Relaxed structures: R-3 Ba2BiSbO6(10-14) on I-42d CuGaSe2(101)

2 cells of Ba2BiSbO6(10-14) on 3 of CuGaSe2(101), with [12-3-1] along [1-3-1]; the film is strained by +2.0% and −1.8% in the plane and −0.3% along its normal. The learned potential PET-MAD placed the film on the substrate, for up to three pairs of terminations. DFT then relaxed up to 6 Å on each side of the interface, with the rest of the substrate held and the rest of the film rigid, and the same atoms of each slab alone.

The interface (Ba24Bi12Cu30Ga30O72Sb12Se60), relaxed in r2SCAN+rVV10:
240
Lattice="8.3915 6.1885 0 -8.3915 6.1885 0 0 0 56" pbc="T T F"
Se -6.977 5.305 6.727
Se -1.382 5.305 6.727
Se 4.212 5.305 6.727
Se 1.314 2.914 7.738
Se -1.483 9.103 7.738
Se 4.111 9.103 7.738
Ga -5.987 7.027 7.915
Ga -0.393 7.027 7.915
Ga 5.201 7.027 7.915
Ga -2.809 4.657 8.512
Ga 2.785 4.657 8.512
Ga -0.012 10.845 8.512
Se -4.11 6.612 9.291
Se 1.484 6.612 9.291
Se 7.079 6.612 9.291
Cu 0.112 2.336 9.731
Cu -2.685 8.524 9.731
Cu 2.91 8.524 9.731
Se -1.396 4.105 10.428
Se 4.198 4.105 10.428
Se 1.401 10.294 10.428
Cu -5.627 5.978 11.044
Cu -0.032 5.978 11.044
Cu 5.562 5.978 11.044
Se 1.394 1.666 11.662
Se -1.404 7.855 11.662
Se 4.191 7.855 11.662
Ga -2.797 3.527 12.303
Ga 2.797 3.527 12.303
Ga 0 9.715 12.303
Se -4.217 5.39 12.927
Se 1.377 5.39 12.927
Se 6.971 5.39 12.927
Ga 0 1.065 13.551
Ga -2.797 7.253 13.551
Ga 2.797 7.253 13.551
Se -1.399 2.938 14.194
Se -4.196 9.126 14.194
Se 1.399 9.126 14.194
Cu -5.594 4.791 14.798
Cu 0 4.791 14.798
Cu 5.594 4.791 14.798
Se -6.971 6.654 15.422
Se -1.377 6.654 15.422
Se 4.217 6.654 15.422
Cu -2.797 2.329 16.046
Cu 2.797 2.329 16.046
Cu 0 8.518 16.046
Se -4.196 4.183 16.651
Se 1.399 4.183 16.651
Se -1.399 10.371 16.651
Ga -2.797 6.055 17.294
Ga 2.797 6.055 17.294
Ga 0 12.244 17.294
Se -1.42 1.73 17.917
Se -4.217 7.919 17.917
Se 1.377 7.919 17.917
Ga 0 3.593 18.541
Ga -2.797 9.782 18.541
Ga 2.797 9.782 18.541
Se -6.993 5.466 19.184
Se -1.399 5.466 19.184
Se 4.196 5.466 19.184
Cu -5.594 7.32 19.789
Cu 0 7.32 19.789
Cu 5.594 7.32 19.789
Se 1.42 2.994 20.412
Se -1.377 9.183 20.412
Se 4.217 9.183 20.412
Cu -2.797 4.858 21.036
Cu 2.797 4.858 21.036
Cu 0 11.046 21.036
Se -4.196 6.711 21.641
Se 1.399 6.711 21.641
Se 6.993 6.711 21.641
Ga 0 2.396 22.284
Ga -2.797 8.584 22.284
Ga 2.797 8.584 22.284
Se -1.42 4.259 22.908
Se 4.174 4.259 22.908
Se 1.377 10.447 22.908
Ga -5.594 6.122 23.531
Ga 0 6.122 23.531
Ga 5.594 6.122 23.531
Se 1.399 1.806 24.174
Se -1.399 7.995 24.174
Se 4.196 7.995 24.174
Cu -2.797 3.66 24.779
Cu 2.797 3.66 24.779
Cu 0 9.848 24.779
Se -4.174 5.523 25.403
Se 1.42 5.523 25.403
Se 7.014 5.523 25.403
Cu 0.005 1.191 26.036
Cu -2.804 7.387 26.041
Cu 2.887 7.309 26.073
Se 1.561 9.265 26.469
Se -4.215 9.262 26.599
Se -1.469 2.966 26.671
Ga 5.525 4.969 27.243
Ga -0.03 4.831 27.253
Ga -5.491 4.89 27.329
Se -6.904 6.804 27.849
Se -1.283 6.819 27.811
Se 4.055 6.737 28.074
Ga 0.192 8.676 28.322
Ga 2.788 2.57 28.511
Ga -2.757 2.352 28.713
Se -1.244 10.512 28.887
Se 1.162 4.245 29.294
Se -4.032 4.405 29.257
Cu -3.021 6.555 29.308
Cu -0.056 0.16 29.471
Cu 2.795 6.415 30.095
Se 1.369 8.463 30.322
Cu -0.538 3.018 30.422
Se -4.297 8.183 30.377
Cu -2.286 9.23 30.48
Se 6.541 7.186 30.657
Cu 2.317 10.583 30.66
O 2.826 5.922 32.001
O -5.885 5.675 32.071
O -1.285 3.555 32.204
O -1.477 9.447 32.221
Bi -5.794 7.607 32.958
Bi 2.708 7.78 33.041
Ba 4.697 4.655 33.197
Ba -3.661 4.772 33.184
Ba 0.648 4.908 33.228
Sb -1.537 1.909 33.287
Ba 0.435 10.966 33.292
O 0.397 1.483 33.355
O 4.886 8.32 33.384
O 0.411 7.705 33.5
O -3.484 7.95 33.454
Sb -1.526 7.987 33.48
O -1.629 6.144 34.151
O 6.598 6.309 34.159
O 2.536 3.69 34.703
O 2.462 9.857 34.726
O -1.387 2.982 34.945
O -5.59 6.554 34.889
O 2.882 6.57 34.884
O -1.461 9.139 35.033
Ba 0.663 1.863 36.195
O -3.767 4.698 36.156
O 4.633 4.676 36.228
Bi -1.514 4.927 36.22
Sb -5.732 4.975 36.18
Sb 2.681 4.983 36.186
O 0.734 5.312 36.211
Ba -3.735 8.076 36.231
Ba 4.724 8.098 36.181
Ba 0.673 8.052 36.262
Bi -1.543 11.165 36.26
O 0.709 11.501 36.26
O 2.422 3.492 37.514
O 2.422 9.68 37.514
O -5.456 6.301 37.703
O 2.936 6.301 37.703
O -1.758 6.779 37.699
O 6.633 6.778 37.699
O -1.25 3.402 37.887
O -1.25 9.59 37.887
O 0.451 1.52 39.167
Sb -1.493 1.898 39.2
Ba -3.603 4.992 39.212
Ba 0.619 4.993 39.188
Ba 4.789 4.992 39.212
O 0.451 7.708 39.167
Bi -5.689 8.087 39.2
Sb -1.493 8.087 39.2
Bi 2.703 8.087 39.2
O -3.437 8.462 39.231
O 4.955 8.462 39.231
Ba 0.619 11.182 39.188
O -1.738 6.586 40.512
O 6.653 6.586 40.512
O -1.224 3.206 40.701
O 2.473 3.684 40.697
O -1.224 9.395 40.701
O 2.473 9.873 40.697
O -5.41 6.496 40.885
O 2.981 6.496 40.885
Ba 0.629 1.897 42.21
O -3.709 4.614 42.165
O 4.682 4.614 42.165
Sb -5.653 4.992 42.198
Bi -1.457 4.992 42.198
Sb 2.739 4.992 42.198
O 0.795 5.368 42.229
Ba -3.541 8.088 42.186
Ba 0.629 8.086 42.21
Ba 4.85 8.088 42.186
Bi -1.457 11.181 42.198
O 0.795 11.556 42.229
O 2.493 3.492 43.51
O 2.493 9.68 43.51
O -5.384 6.301 43.699
O 3.007 6.301 43.699
O -1.687 6.779 43.695
O 6.705 6.779 43.695
O -1.179 3.402 43.884
O -1.179 9.59 43.884
O 0.542 1.571 45.114
O 0.542 7.76 45.114
Sb -1.407 1.901 45.221
Ba -3.424 4.987 45.17
Ba 0.562 5.027 45.17
Ba 4.967 4.988 45.17
Bi -5.622 8.137 45.18
Sb -1.407 8.089 45.221
Bi 2.77 8.137 45.18
O -3.367 8.383 45.226
O 5.024 8.383 45.226
Ba 0.562 11.216 45.17
O 2.684 4.019 46.38
O -1.555 6.44 46.444
O 6.837 6.44 46.444
O 2.684 10.208 46.38
O -1.217 3.183 46.684
O -1.217 9.371 46.684
O -5.475 6.969 47.38
O 2.916 6.969 47.38
Sb -5.616 5.098 48.008
O -3.638 5.083 47.992
Sb 2.776 5.098 48.008
O 4.754 5.083 47.992
O 0.833 5.453 48.019
O 0.833 11.641 48.019
Ba -3.456 8.497 48.219
Ba 4.936 8.497 48.219
Ba 0.706 2.183 48.259
Ba 0.706 8.372 48.259
Bi -1.412 5.5 48.417
Bi 6.98 5.5 48.417
O 2.703 3.651 49.24
O 2.703 9.839 49.24
O -1.44 1.152 49.279
O -1.44 7.34 49.279
